Relaxed structures from a DFT study of these cases:
- RuO4 adsorbed on a full inhibitor layer of trimethoxy(propyl)silane (bound by Si(nPr)(OMe)3 + H* → SiC5H13O2* + CH4O; 2.8 per nm²), less one molecule per cell, on amorphous SiO2 with 4.1 OH per nm²
- the reaction O-H* + RuO4 → O-RuO3(OH)* at a full inhibitor layer of trimethoxy(propyl)silane (bound by Si(nPr)(OMe)3 + H* → SiC5H13O2* + CH4O; 2.8 per nm²) on amorphous SiO2 with 4.1 OH per nm²
- the reaction [C5H12O2Si]H* + RuO4 → [C5H12O2Si]ORuO2(OH)* at a full inhibitor layer of trimethoxy(propyl)silane (bound by Si(nPr)(OMe)3 + H* → SiC5H13O2* + CH4O; 2.8 per nm²), less one molecule per cell, on amorphous SiO2 with 4.1 OH per nm²
- the reaction [C5H12O2Si]H* + RuO4 → [C5H12O2Si]ORuO2(OH)* at a full inhibitor layer of trimethoxy(propyl)silane (bound by Si(nPr)(OMe)3 + H* → SiC5H13O2* + CH4O; 2.8 per nm²) on amorphous SiO2 with 4.1 OH per nm²
- RuO4 adsorbed on a full inhibitor layer of trimethoxy(propyl)silane (bound by Si(nPr)(OMe)3 + H* → SiC5H13O2* + CH4O; 2.8 per nm²) on amorphous SiO2 with 4.1 OH per nm²

They can include metastable forms and reference structures, such as a clean host or a free molecule. Learned potentials proposed many of the starting structures, and made any amorphous part.

A slab (C20H60O72RuSi33), relaxed in r2SCAN+rVV10 with the first 34 atoms held:
186
Lattice="12.0481 0 0 -0.1842 12.0409 0 0 0 27.5" pbc="T T F"
H 6.495 8.504 6
H 1.397 2.37 6.221
H 5.891 4.253 6.189
H 11.44 11.547 6.235
O 0.269 11.591 6.618
O 0.771 2.226 6.933
O 8.161 3.645 7.092
H 10.633 4.226 7.212
Si 6.606 3.958 7.436
Si 6.571 8.685 7.449
Si 0.771 0.764 7.654
O 7.192 10.182 7.743
H 2.94 4.14 7.884
Si 9.444 3.98 8.027
O 5.941 2.668 8.148
O 7.549 7.546 8.092
O 5.076 8.57 8.086
O 2.237 0.405 8.21
O 6.488 5.182 8.481
O 9.145 0.083 8.704
O 11.695 0.874 8.784
O 9.067 5.368 8.81
O 3.884 10.753 8.875
O 9.703 2.679 8.951
Si 7.654 6.183 8.968
Si 7.948 10.878 9
Si 3.326 0.06 9.347
Si 10.2 1.178 9.301
Si 4.285 9.267 9.312
O 8.806 9.659 9.647
O 2.968 8.441 9.835
O 6.863 11.426 10.101
O 5.329 9.28 10.562
O 2.308 11.819 10.685
Si 3.007 4.308 9.329
O 3.011 5.902 9.485
O 4.468 1.164 9.659
Si 5.354 2.516 9.655
O 4.37 3.743 9.99
O 1.783 3.62 10.14
O 7.354 6.42 10.555
Si 2.842 7.032 10.595
O 6.543 2.629 10.756
O 10.367 1.124 10.902
Si 9.194 9.458 11.216
O 1.411 6.792 11.329
O 10.681 10.008 11.444
O 11.75 3.32 11.601
O 4.121 7.053 11.61
O 9.05 3.192 11.727
Si 1.32 3.348 11.67
Si 7.124 11.483 11.705
O 9.013 7.95 11.76
Si 7.621 2.449 11.945
Si 10.465 2.393 11.919
Si 4.969 8.42 11.921
O 7.955 0.871 12.033
Si 7.674 7.06 12.015
Si 1.991 0.325 12.112
O 8.185 10.354 12.095
O 1.985 1.954 12.194
O 0.299 11.872 12.309
O 6.408 7.978 12.502
O 1.8 4.585 12.644
Si 11.424 10.631 12.733
O 5.881 11.287 12.724
Si 1.246 6.119 12.808
O 3.996 9.303 12.864
O 7.896 6.008 13.222
O 0.311 9.403 13.226
O 2.738 11.67 13.233
O 10.716 1.827 13.4
O 7.075 2.816 13.422
O 11.843 6.025 13.518
O 1.992 7.238 13.747
O 10.354 11.248 13.801
Si 3.346 10.344 13.927
Si 1.165 8.555 14.304
Si 10.241 0.688 14.435
H 4.618 3.449 14.41
H 5.642 4.901 14.421
Si 5.904 11.336 14.363
O 9.32 4.247 14.517
H 3.891 5.04 14.707
Si 8.614 5.716 14.664
H 5.747 7.644 14.659
O 6.155 0.824 14.829
O 8.699 1.036 14.787
Si 7.342 1.918 14.759
H 0.746 2.724 14.793
O 9.8 6.831 14.843
C 4.775 4.424 14.881
O 2.284 9.561 14.863
O 4.495 10.809 14.94
H 2.511 2.775 14.988
Si 11.371 6.571 15
O 7.041 10.382 14.987
H 9.594 3.905 15.382
O 0.095 7.971 15.354
C 1.57 2.561 15.494
H 4.258 8.187 15.49
C 5.228 7.705 15.613
H 10.117 9.863 15.718
O 11.037 0.826 15.815
O 1.605 1.21 15.944
O 7.683 5.834 15.986
H 5.084 6.698 16
O 7.163 2.816 16.071
O 11.802 5.582 16.211
H 1.447 3.252 16.333
O 4.954 4.303 16.289
H 2.554 6.708 16.453
Si 7.069 9.656 16.462
O 5.998 8.424 16.573
Si 0.317 0.553 16.709
O 8.518 8.977 16.687
C 9.724 9.73 16.723
O 0.36 10.984 16.746
H 2.699 5.004 16.776
H 4.727 1.18 16.983
Si 5.954 3.276 17.055
O 9.286 4.267 17.199
C 2.404 5.953 17.235
H 9.568 10.715 17.18
H 10.461 9.182 17.307
H 2.323 10.642 17.356
H 6.681 7.181 17.462
H 1.186 9.283 17.511
Si 0.594 5.861 17.607
O 9.692 6.844 17.555
C 1.298 10.36 17.615
H 9.383 1.322 17.687
H 7.153 11.804 17.667
C 4.98 1.882 17.783
C 6.652 10.84 17.82
H 5.576 11.044 17.753
H 2.851 2.231 17.86
Ru 8.556 5.654 17.869
H 3.677 8.351 17.996
H 4.363 5.944 18.116
H 0.043 2.351 18.307
O 6.764 4.044 18.282
O 7.04 6.708 18.253
C 0.069 1.26 18.398
C 3.355 6.25 18.411
O 0.227 7.245 18.388
H 5.65 1.33 18.452
C 3.699 2.29 18.545
O 0.143 4.59 18.536
C 9.597 1.481 18.745
H 1.102 10.629 18.661
C 3.397 7.713 18.838
H 9.681 2.563 18.893
H 3.737 3.334 18.873
H 0.976 1.028 18.964
H 10.579 11.735 19.073
C 10.88 0.78 19.177
H 2.43 8.054 19.209
C 6.993 10.277 19.207
H 8.739 1.129 19.324
H 3.096 5.626 19.275
H 10.811 8.343 19.317
H 6.645 9.242 19.284
H 8.082 10.231 19.317
H 3.334 0.349 19.436
O 8.739 5.391 19.539
C 11.453 7.484 19.514
C 6.334 4.058 19.647
H 4.144 7.862 19.622
C 3.457 1.389 19.751
H 5.589 3.287 19.823
H 10.818 6.624 19.757
H 1.443 3.72 19.89
C 0.577 4.388 19.871
H 5.922 5.04 19.885
H 11.037 0.96 20.246
H 6.9 0.097 20.296
H 2.567 1.68 20.313
H 7.2 3.867 20.278
H 5.299 11.089 20.281
C 6.39 11.094 20.342
H 4.307 1.419 20.438
H 11.811 3.923 20.431
H 0.849 5.326 20.366
H 0.035 7.709 20.38
H 6.674 10.698 21.32

A slab (C20H60O72RuSi33), relaxed in r2SCAN+rVV10 with the first 34 atoms held:
186
Lattice="12.0481 0 0 -0.1842 12.0409 0 0 0 27.5" pbc="T T F"
H 6.495 8.504 6
H 1.397 2.37 6.221
H 5.891 4.253 6.189
H 11.44 11.547 6.235
O 0.269 11.591 6.618
O 0.771 2.226 6.933
O 8.161 3.645 7.092
H 10.633 4.226 7.212
Si 6.606 3.958 7.436
Si 6.571 8.685 7.449
Si 0.771 0.764 7.654
O 7.192 10.182 7.743
H 2.94 4.14 7.884
Si 9.444 3.98 8.027
O 5.941 2.668 8.148
O 7.549 7.546 8.092
O 5.076 8.57 8.086
O 2.237 0.405 8.21
O 6.488 5.182 8.481
O 9.145 0.083 8.704
O 11.695 0.874 8.784
O 9.067 5.368 8.81
O 3.884 10.753 8.875
O 9.703 2.679 8.951
Si 7.654 6.183 8.968
Si 7.948 10.878 9
Si 3.326 0.06 9.347
Si 10.2 1.178 9.301
Si 4.285 9.267 9.312
O 8.806 9.659 9.647
O 2.968 8.441 9.835
O 6.863 11.426 10.101
O 5.329 9.28 10.562
O 2.308 11.819 10.685
Si 3.007 4.308 9.329
O 3.012 5.902 9.484
O 4.469 1.164 9.659
Si 5.354 2.517 9.655
O 4.369 3.743 9.99
O 1.783 3.62 10.14
O 7.354 6.42 10.554
Si 2.843 7.032 10.595
O 6.543 2.631 10.756
O 10.367 1.124 10.902
Si 9.194 9.458 11.216
O 1.411 6.792 11.328
O 10.682 10.007 11.443
O 11.751 3.318 11.603
O 4.121 7.053 11.61
O 9.051 3.192 11.727
Si 1.321 3.348 11.671
Si 7.125 11.483 11.705
O 9.013 7.95 11.759
Si 7.622 2.45 11.944
Si 10.465 2.392 11.92
Si 4.97 8.419 11.921
O 7.954 0.872 12.031
Si 7.674 7.059 12.015
Si 1.992 0.325 12.112
O 8.186 10.354 12.095
O 1.986 1.954 12.195
O 0.299 11.872 12.308
O 6.408 7.978 12.501
O 1.801 4.585 12.644
Si 11.425 10.631 12.731
O 5.884 11.287 12.727
Si 1.245 6.119 12.807
O 3.998 9.302 12.865
O 7.896 6.006 13.22
O 0.313 9.404 13.223
O 2.739 11.669 13.233
O 10.716 1.826 13.401
O 7.076 2.818 13.421
O 11.841 6.025 13.515
O 1.992 7.238 13.745
O 10.354 11.247 13.798
Si 3.346 10.343 13.927
Si 1.164 8.554 14.302
Si 10.236 0.686 14.434
H 4.61 3.451 14.369
H 5.651 4.891 14.432
Si 5.902 11.339 14.366
O 9.323 4.249 14.518
H 3.897 5.045 14.691
Si 8.613 5.716 14.663
H 5.743 7.655 14.652
O 6.149 0.83 14.828
O 8.693 1.032 14.779
Si 7.341 1.919 14.757
H 0.725 2.757 14.819
O 9.798 6.832 14.841
C 4.77 4.413 14.864
O 2.283 9.56 14.862
O 4.495 10.809 14.941
H 2.495 2.786 14.983
Si 11.368 6.571 14.997
O 7.041 10.392 14.996
H 9.584 3.906 15.386
O 0.093 7.971 15.351
C 1.561 2.571 15.501
H 4.255 8.178 15.497
C 5.23 7.704 15.61
H 10.097 9.908 15.719
O 11.024 0.819 15.818
O 1.59 1.209 15.921
O 7.678 5.831 15.981
H 5.098 6.693 15.99
O 7.168 2.818 16.07
O 11.8 5.582 16.208
O 4.922 4.255 16.272
H 1.461 3.243 16.357
H 2.548 6.726 16.443
Si 7.073 9.655 16.464
O 6 8.425 16.569
Si 0.311 0.554 16.703
H 2.696 5.019 16.746
O 8.522 8.971 16.678
C 9.729 9.721 16.725
O 0.361 10.987 16.747
H 4.827 1.122 17.03
Si 5.952 3.27 17.05
O 9.281 4.262 17.196
C 2.405 5.962 17.218
H 9.584 10.68 17.238
H 10.479 9.142 17.26
H 2.33 10.655 17.344
H 6.69 7.195 17.459
H 1.197 9.294 17.521
Si 0.597 5.866 17.6
O 9.695 6.835 17.557
C 1.307 10.372 17.615
H 9.383 1.3 17.697
H 7.173 11.783 17.706
C 5.022 1.863 17.811
H 2.877 2.086 17.821
C 6.662 10.822 17.839
H 5.589 11.036 17.775
Ru 8.553 5.65 17.868
H 3.668 8.357 18.004
H 4.374 5.955 18.075
H 0.037 2.361 18.291
O 6.748 4.076 18.263
O 7.05 6.723 18.25
C 0.074 1.271 18.389
C 3.367 6.247 18.387
O 0.229 7.251 18.38
H 5.702 1.37 18.516
C 3.7 2.227 18.523
O 0.155 4.596 18.534
H 1.12 10.65 18.659
C 9.601 1.469 18.753
H 3.666 3.286 18.8
C 3.403 7.702 18.839
H 9.674 2.552 18.892
H 0.987 1.051 18.95
H 10.606 11.738 19.089
C 10.895 0.785 19.181
H 3.125 5.606 19.243
H 2.436 8.03 19.226
C 6.992 10.229 19.217
H 8.752 1.11 19.34
H 10.801 8.333 19.31
H 6.62 9.201 19.277
H 8.08 10.154 19.324
H 3.409 0.312 19.493
O 8.726 5.376 19.537
C 11.458 7.485 19.51
C 6.295 4.131 19.621
H 4.156 7.845 19.617
C 3.48 1.369 19.764
H 5.433 3.485 19.767
H 10.84 6.618 19.764
H 1.485 3.736 19.866
C 0.611 4.392 19.862
H 6.03 5.161 19.861
H 11.058 0.978 20.247
H 6.952 0.033 20.344
H 2.568 1.641 20.299
H 7.107 3.803 20.268
H 5.321 11.069 20.306
H 11.859 3.914 20.431
H 0.878 5.331 20.357
H 0.043 7.728 20.37
C 6.411 11.041 20.367
H 4.316 1.468 20.462
H 6.682 10.616 21.336

A slab (C20H60O68Si33), relaxed in r2SCAN+rVV10 with the first 34 atoms held:
181
Lattice="12.0481 0 0 -0.1842 12.0409 0 0 0 30" pbc="T T F"
H 6.495 8.504 6
H 1.397 2.37 6.221
H 5.891 4.253 6.189
H 11.44 11.547 6.235
O 0.269 11.591 6.618
O 0.771 2.226 6.933
O 8.161 3.645 7.092
H 10.633 4.226 7.212
Si 6.606 3.958 7.436
Si 6.571 8.685 7.449
Si 0.771 0.764 7.654
O 7.192 10.182 7.744
H 2.94 4.14 7.884
Si 9.444 3.98 8.027
O 5.941 2.668 8.148
O 7.549 7.546 8.092
O 5.076 8.57 8.086
O 2.237 0.405 8.21
O 6.488 5.182 8.481
O 9.145 0.083 8.704
O 11.695 0.874 8.784
O 9.067 5.368 8.81
O 3.884 10.753 8.875
O 9.703 2.679 8.951
Si 7.654 6.183 8.968
Si 7.948 10.878 9.001
Si 3.326 0.06 9.346
Si 10.2 1.178 9.301
Si 4.285 9.267 9.312
O 8.806 9.659 9.647
O 2.968 8.441 9.835
O 6.863 11.426 10.101
O 5.329 9.28 10.562
O 2.308 11.819 10.685
Si 3.012 4.305 9.326
O 3.031 5.899 9.469
O 4.47 1.161 9.66
Si 5.356 2.515 9.657
O 4.368 3.737 9.992
O 1.782 3.618 10.131
O 7.317 6.463 10.519
Si 2.849 7.026 10.581
O 6.541 2.63 10.76
O 10.354 1.104 10.907
Si 9.189 9.482 11.221
O 1.399 6.777 11.275
O 10.656 10.06 11.498
O 11.739 3.29 11.574
O 4.12 7.046 11.603
O 9.039 3.191 11.744
Si 1.311 3.334 11.655
O 9.019 7.968 11.736
Si 7.109 11.494 11.717
Si 10.448 2.377 11.908
Si 4.987 8.401 11.92
O 7.945 0.881 12.045
Si 7.598 2.457 11.971
Si 7.688 7.064 11.97
Si 1.984 0.314 12.115
O 8.159 10.352 12.102
O 1.982 1.946 12.19
O 0.289 11.881 12.338
O 6.414 7.939 12.524
O 1.752 4.58 12.63
Si 1.19 6.114 12.75
Si 11.378 10.679 12.804
O 5.89 11.307 12.769
O 4.014 9.288 12.861
O 8.023 5.908 13.025
O 2.715 11.639 13.239
O 0.205 9.427 13.344
O 10.676 1.913 13.436
O 7.038 2.844 13.434
O 11.753 6.041 13.4
O 1.927 7.224 13.697
Si 3.339 10.31 13.922
O 10.325 11.351 13.855
H 10.013 3.9 14.269
Si 1.113 8.515 14.324
Si 5.891 11.391 14.414
Si 10.2 0.783 14.506
H 4.385 3.386 14.502
H 5.442 4.819 14.458
Si 8.57 5.637 14.537
O 9.183 4.14 14.688
O 8.654 1.121 14.836
Si 7.287 2.006 14.823
H 0.965 2.62 14.799
H 3.698 5.001 14.754
H 4.547 7.706 14.794
O 2.274 9.501 14.841
O 6.11 0.885 14.861
C 4.571 4.372 14.941
Si 11.321 6.479 14.938
O 9.737 6.738 14.852
O 4.475 10.81 14.936
O 7.03 10.492 15.122
H 2.475 1.792 15.268
H 9.619 9.281 15.317
O 0.08 7.839 15.368
C 1.723 2.524 15.583
O 7.394 5.74 15.618
H 2.206 3.491 15.72
H 7.028 6.641 15.78
C 4.842 7.728 15.843
O 11.008 0.949 15.873
O 11.739 5.298 15.953
O 6.226 8.057 15.954
O 7.067 2.92 16.112
O 4.758 4.289 16.348
H 4.689 6.736 16.268
H 4.219 8.451 16.372
Si 6.884 9.492 16.426
C 9.605 9.491 16.385
H 9.793 10.555 16.54
O 0.76 11.518 16.611
O 1.133 2.153 16.821
H 2.35 6.347 16.771
H 10.387 8.909 16.868
Si 0.146 0.867 16.984
O 8.359 9.114 16.965
H 2.356 10.3 16.985
Si 5.896 3.427 17.145
H 4.862 1.192 17.346
H 9.428 2.857 17.311
H 9.021 4.57 17.449
H 4.852 10.432 17.441
C 1.896 11.188 17.406
H 2.629 12.002 17.405
Si 11.69 5.288 17.605
H 9.111 0.172 17.723
C 5.866 10.215 17.793
C 9.519 3.737 17.948
C 2.333 6.29 17.867
O 10.846 6.666 17.893
C 5.166 1.981 18.042
H 1.715 4.215 18.033
H 5.756 6.222 17.998
H 1.067 8.047 18.083
H 6.293 11.186 18.068
O 10.898 4.005 18.197
H 3.343 5.987 18.161
H 7.517 6.14 18.174
H 2.797 8.388 18.192
H 3.109 2.553 18.324
O 6.526 4.328 18.339
C 1.345 5.207 18.31
C 2.022 7.662 18.45
H 1.605 10.976 18.441
C 6.571 5.725 18.53
C 11.634 0.856 18.744
H 5.974 1.554 18.652
H 5.373 8.335 18.74
H 10.826 10.813 18.719
C 9.05 12.034 18.795
C 3.994 2.395 18.945
H 9.018 3.551 18.899
H 11.209 1.832 18.988
H 9.613 7.855 18.998
C 5.81 9.299 19.023
H 8.415 11.19 19.069
C 10.333 7.051 19.159
C 10.504 11.762 19.163
H 0.519 0.802 19.321
H 8.866 0.883 19.313
H 4.215 3.359 19.417
H 1.268 5.195 19.404
H 6.827 9.078 19.362
H 1.972 7.616 19.541
H 3.457 0.399 19.609
H 6.468 5.929 19.599
H 9.827 6.215 19.653
H 11.135 7.414 19.81
H 3.97 10.082 19.855
C 3.679 1.379 20.035
C 5.002 9.898 20.165
H 10.567 11.621 20.247
H 5.423 10.855 20.481
H 2.819 1.689 20.633
H 4.53 1.255 20.709
H 4.977 9.235 21.032

A slab (C20H60O68Si33), relaxed in r2SCAN+rVV10 with the first 34 atoms held:
181
Lattice="12.0481 0 0 -0.1842 12.0409 0 0 0 30" pbc="T T F"
H 6.495 8.504 6
H 1.397 2.37 6.221
H 5.891 4.253 6.189
H 11.44 11.547 6.235
O 0.269 11.591 6.618
O 0.771 2.226 6.933
O 8.161 3.645 7.092
H 10.633 4.226 7.212
Si 6.606 3.958 7.436
Si 6.571 8.685 7.449
Si 0.771 0.764 7.654
O 7.192 10.182 7.744
H 2.94 4.14 7.884
Si 9.444 3.98 8.027
O 5.941 2.668 8.148
O 7.549 7.546 8.092
O 5.076 8.57 8.086
O 2.237 0.405 8.21
O 6.488 5.182 8.481
O 9.145 0.083 8.704
O 11.695 0.874 8.784
O 9.067 5.368 8.81
O 3.884 10.753 8.875
O 9.703 2.679 8.951
Si 7.654 6.183 8.968
Si 7.948 10.878 9.001
Si 3.326 0.06 9.346
Si 10.2 1.178 9.301
Si 4.285 9.267 9.312
O 8.806 9.659 9.647
O 2.968 8.441 9.835
O 6.863 11.426 10.101
O 5.329 9.28 10.562
O 2.308 11.819 10.685
Si 3.008 4.301 9.326
O 3.022 5.896 9.469
O 4.47 1.161 9.659
Si 5.355 2.515 9.657
O 4.367 3.738 9.991
O 1.781 3.61 10.133
O 7.305 6.464 10.517
Si 2.85 7.025 10.579
O 6.535 2.63 10.765
O 10.353 1.112 10.905
Si 9.188 9.473 11.221
O 1.404 6.784 11.283
O 10.662 10.03 11.502
O 11.735 3.295 11.582
O 4.124 7.043 11.598
O 9.036 3.186 11.733
Si 1.304 3.329 11.657
O 9.007 7.96 11.738
Si 7.112 11.491 11.715
Si 10.446 2.382 11.923
Si 4.982 8.401 11.918
Si 7.601 2.458 11.969
Si 7.674 7.059 11.968
Si 1.979 0.306 12.116
O 7.936 0.88 12.051
O 8.168 10.354 12.101
O 1.969 1.937 12.194
O 0.292 11.85 12.337
O 6.408 7.942 12.528
O 1.758 4.576 12.628
Si 1.201 6.11 12.751
Si 11.386 10.648 12.808
O 5.894 11.292 12.769
O 4.003 9.284 12.858
O 7.989 5.895 13.021
O 2.714 11.637 13.244
O 0.217 9.396 13.346
O 10.701 1.849 13.418
O 7.05 2.849 13.439
O 11.763 6.055 13.394
O 1.948 7.206 13.711
Si 3.338 10.306 13.924
O 10.336 11.305 13.872
Si 1.129 8.495 14.332
Si 5.898 11.382 14.41
Si 10.207 0.751 14.493
H 4.381 3.391 14.531
O 9.271 4.179 14.535
H 5.47 4.8 14.485
Si 8.574 5.651 14.518
H 0.819 2.722 14.71
O 8.661 1.101 14.826
Si 7.3 1.992 14.813
H 3.735 5.021 14.794
O 9.722 6.78 14.826
H 4.642 7.741 14.787
O 6.116 0.879 14.857
Si 11.3 6.489 14.914
O 2.281 9.492 14.852
O 4.482 10.801 14.931
C 4.593 4.37 14.971
H 2.355 1.925 15.147
O 7.037 10.487 15.126
H 9.971 4.053 15.185
H 9.619 9.296 15.341
O 0.095 7.815 15.377
C 1.602 2.652 15.472
H 2.075 3.628 15.574
O 7.423 5.749 15.631
H 7.073 6.651 15.82
C 4.892 7.745 15.848
O 10.991 0.927 15.879
O 11.632 5.289 15.957
O 6.272 8.063 16.025
O 7.112 2.913 16.106
H 4.72 6.747 16.25
O 4.789 4.274 16.379
H 4.251 8.462 16.363
C 9.629 9.518 16.406
Si 6.91 9.519 16.455
H 9.836 10.58 16.545
O 0.867 11.65 16.556
O 1.053 2.297 16.734
H 2.317 6.456 16.684
H 3.042 0.098 16.925
Si 0.172 0.94 16.945
H 10.408 8.929 16.883
O 8.385 9.174 17.013
H 2.432 10.419 17.007
Si 5.948 3.421 17.154
C 2.094 11.423 17.244
H 5.105 1.146 17.262
H 9.491 2.865 17.383
H 4.89 10.544 17.393
H 9.054 4.586 17.458
Si 11.69 5.344 17.614
H 9.193 0.205 17.762
C 2.321 6.404 17.78
C 5.879 10.286 17.787
O 10.843 6.717 17.904
C 5.253 1.931 18.011
C 9.558 3.773 17.988
H 1.76 4.312 17.964
H 5.779 6.202 18.002
H 1.015 8.129 18.022
H 3.139 2.353 18.117
H 3.344 6.129 18.056
H 2.737 8.515 18.077
H 6.343 11.241 18.059
C 1.373 5.296 18.249
H 7.534 6.178 18.233
O 10.926 4.068 18.261
O 6.612 4.329 18.324
H 1.968 11.507 18.329
C 1.99 7.772 18.363
C 6.592 5.721 18.549
C 11.709 0.908 18.72
H 6.046 1.561 18.677
H 10.952 10.849 18.692
C 3.959 2.139 18.809
H 5.259 8.458 18.767
C 9.151 12.029 18.825
H 9.031 3.609 18.928
H 11.257 1.869 18.978
H 9.593 7.883 19.012
C 5.724 9.413 19.038
H 8.541 11.159 19.074
C 10.366 7.131 19.174
C 10.62 11.785 19.156
H 0.605 0.884 19.279
H 3.696 1.197 19.306
H 1.328 5.287 19.345
H 8.953 0.848 19.383
H 4.152 4.226 19.392
H 6.713 9.162 19.438
H 1.974 7.732 19.456
H 6.449 5.896 19.619
H 9.934 6.291 19.729
H 3.889 10.329 19.735
H 11.173 7.57 19.768
C 4.032 3.244 19.856
C 4.888 10.096 20.113
H 10.718 11.632 20.235
H 5.349 11.038 20.423
H 4.88 3.098 20.53
H 3.119 3.271 20.455
H 4.773 9.467 20.998

A slab (C20H60O72RuSi33), relaxed in r2SCAN+rVV10 with the first 34 atoms held:
186
Lattice="12.0481 0 0 -0.1842 12.0409 0 0 0 27.5" pbc="T T F"
H 6.495 8.504 6
H 1.397 2.37 6.221
H 5.891 4.253 6.189
H 11.44 11.547 6.235
O 0.269 11.591 6.618
O 0.771 2.226 6.933
O 8.161 3.645 7.092
H 10.633 4.226 7.212
Si 6.606 3.958 7.436
Si 6.571 8.685 7.449
Si 0.771 0.764 7.654
O 7.192 10.182 7.743
H 2.94 4.14 7.884
Si 9.444 3.98 8.027
O 5.941 2.668 8.148
O 7.549 7.546 8.092
O 5.076 8.57 8.086
O 2.237 0.405 8.21
O 6.488 5.182 8.481
O 9.145 0.083 8.704
O 11.695 0.874 8.784
O 9.067 5.368 8.81
O 3.884 10.753 8.875
O 9.703 2.679 8.951
Si 7.654 6.183 8.968
Si 7.948 10.878 9
Si 3.326 0.06 9.347
Si 10.2 1.178 9.301
Si 4.285 9.267 9.312
O 8.806 9.659 9.647
O 2.968 8.441 9.835
O 6.863 11.426 10.101
O 5.329 9.28 10.562
O 2.308 11.819 10.685
Si 3.015 4.304 9.325
O 3.037 5.898 9.466
O 4.471 1.16 9.659
Si 5.357 2.513 9.657
O 4.371 3.736 9.993
O 1.785 3.611 10.126
O 7.316 6.459 10.52
Si 2.851 7.024 10.577
O 6.546 2.63 10.755
O 10.355 1.104 10.905
Si 9.18 9.482 11.226
O 1.401 6.771 11.268
O 10.649 10.052 11.515
O 11.747 3.287 11.577
O 4.12 7.048 11.602
O 9.047 3.197 11.738
Si 1.321 3.329 11.652
O 9.012 7.966 11.738
Si 7.106 11.504 11.717
Si 10.453 2.378 11.903
Si 4.986 8.402 11.922
O 7.952 0.888 12.045
Si 7.604 2.464 11.967
Si 7.684 7.058 11.972
Si 1.975 0.307 12.114
O 8.146 10.352 12.102
O 1.986 1.94 12.19
O 0.274 11.888 12.332
O 6.413 7.935 12.525
O 1.776 4.576 12.619
Si 1.206 6.107 12.744
Si 11.373 10.683 12.815
O 5.876 11.34 12.761
O 4.03 9.289 12.876
O 8.012 5.9 13.029
O 2.693 11.62 13.238
O 10.665 1.919 13.435
O 7.044 2.867 13.425
O 11.773 6.013 13.398
O 0.219 9.447 13.362
O 1.932 7.228 13.684
Si 3.342 10.308 13.933
O 10.311 11.356 13.859
H 9.949 3.862 14.194
Si 1.124 8.513 14.329
Si 5.875 11.437 14.405
Si 10.184 0.79 14.506
H 4.391 3.525 14.514
H 5.491 4.925 14.493
Si 8.582 5.643 14.535
O 9.179 4.142 14.696
O 8.643 1.145 14.843
Si 7.28 2.039 14.824
H 0.985 2.727 14.752
H 3.757 5.157 14.8
O 9.759 6.735 14.818
O 6.088 0.933 14.852
Si 11.338 6.464 14.928
H 5.087 7.987 14.867
O 2.297 9.48 14.858
O 4.467 10.85 14.936
C 4.609 4.496 14.971
O 7.031 10.557 15.096
H 2.477 1.871 15.232
H 9.588 9.285 15.348
O 0.083 7.831 15.358
C 1.733 2.613 15.542
O 7.44 5.799 15.649
H 2.229 3.571 15.694
O 11.006 0.954 15.866
H 7.262 6.722 15.94
C 5.24 7.908 15.944
O 11.734 5.298 15.966
O 7.067 2.959 16.11
H 5.039 6.883 16.253
O 6.604 8.216 16.271
O 4.797 4.381 16.376
C 9.757 9.338 16.425
H 4.55 8.581 16.457
Si 7.078 9.779 16.548
O 0.844 11.606 16.549
H 10.58 10.03 16.619
H 2.354 6.378 16.664
O 1.118 2.244 16.77
H 10.027 8.358 16.805
Si 0.189 0.919 16.924
H 2.486 10.442 16.92
O 8.589 9.801 17.109
Si 5.917 3.485 17.16
H 2.883 0.114 17.338
C 1.997 11.314 17.346
H 4.886 1.246 17.368
H 9.433 2.88 17.395
H 9.093 4.607 17.484
H 5.005 10.717 17.508
Si 11.745 5.292 17.618
C 2.378 6.34 17.761
C 6.013 10.5 17.875
C 9.571 3.776 18.004
H 1.802 4.259 17.996
H 3.401 6.052 18.019
O 10.892 6.652 17.955
H 1.101 8.091 18.016
H 2.828 8.45 18.03
H 9.944 11.5 17.969
C 5.155 2.055 18.055
H 5.833 6.272 18.101
H 3.084 2.604 18.239
O 10.966 3.998 18.215
H 6.435 11.467 18.172
C 1.422 5.25 18.264
H 7.595 6.162 18.266
C 2.077 7.718 18.337
O 6.588 4.356 18.353
H 1.715 11.087 18.377
C 6.643 5.743 18.605
C 11.594 0.901 18.662
H 5.938 1.65 18.71
H 5.513 8.605 18.791
H 11.167 1.887 18.86
C 3.945 2.482 18.9
C 10.39 11.821 18.918
H 9.081 3.642 18.969
C 5.943 9.566 19.094
H 10.071 8.045 19.205
H 0.41 0.801 19.329
H 8.821 0.941 19.328
H 4.131 3.467 19.344
C 10.576 7.079 19.273
O 11.037 10.611 19.344
H 1.39 5.262 19.361
H 2.087 7.692 19.429
H 6.959 9.341 19.439
H 3.406 0.502 19.624
H 6.549 5.901 19.682
C 9.397 0.148 19.809
H 9.916 6.362 19.771
H 11.481 7.199 19.878
H 4.086 10.312 19.931
H 8.565 11.319 19.933
C 3.599 1.503 20.014
C 5.122 10.146 20.236
H 2.712 1.823 20.568
O 1.475 10.033 20.619
H 5.529 11.107 20.561
H 4.421 1.418 20.729
H 9.691 0.5 20.8
Ru -0.147 10.3 20.981
H 11.624 0.627 21.089
H 5.109 9.477 21.098
O 11.821 12.031 21.709
O 10.862 9.326 21.867
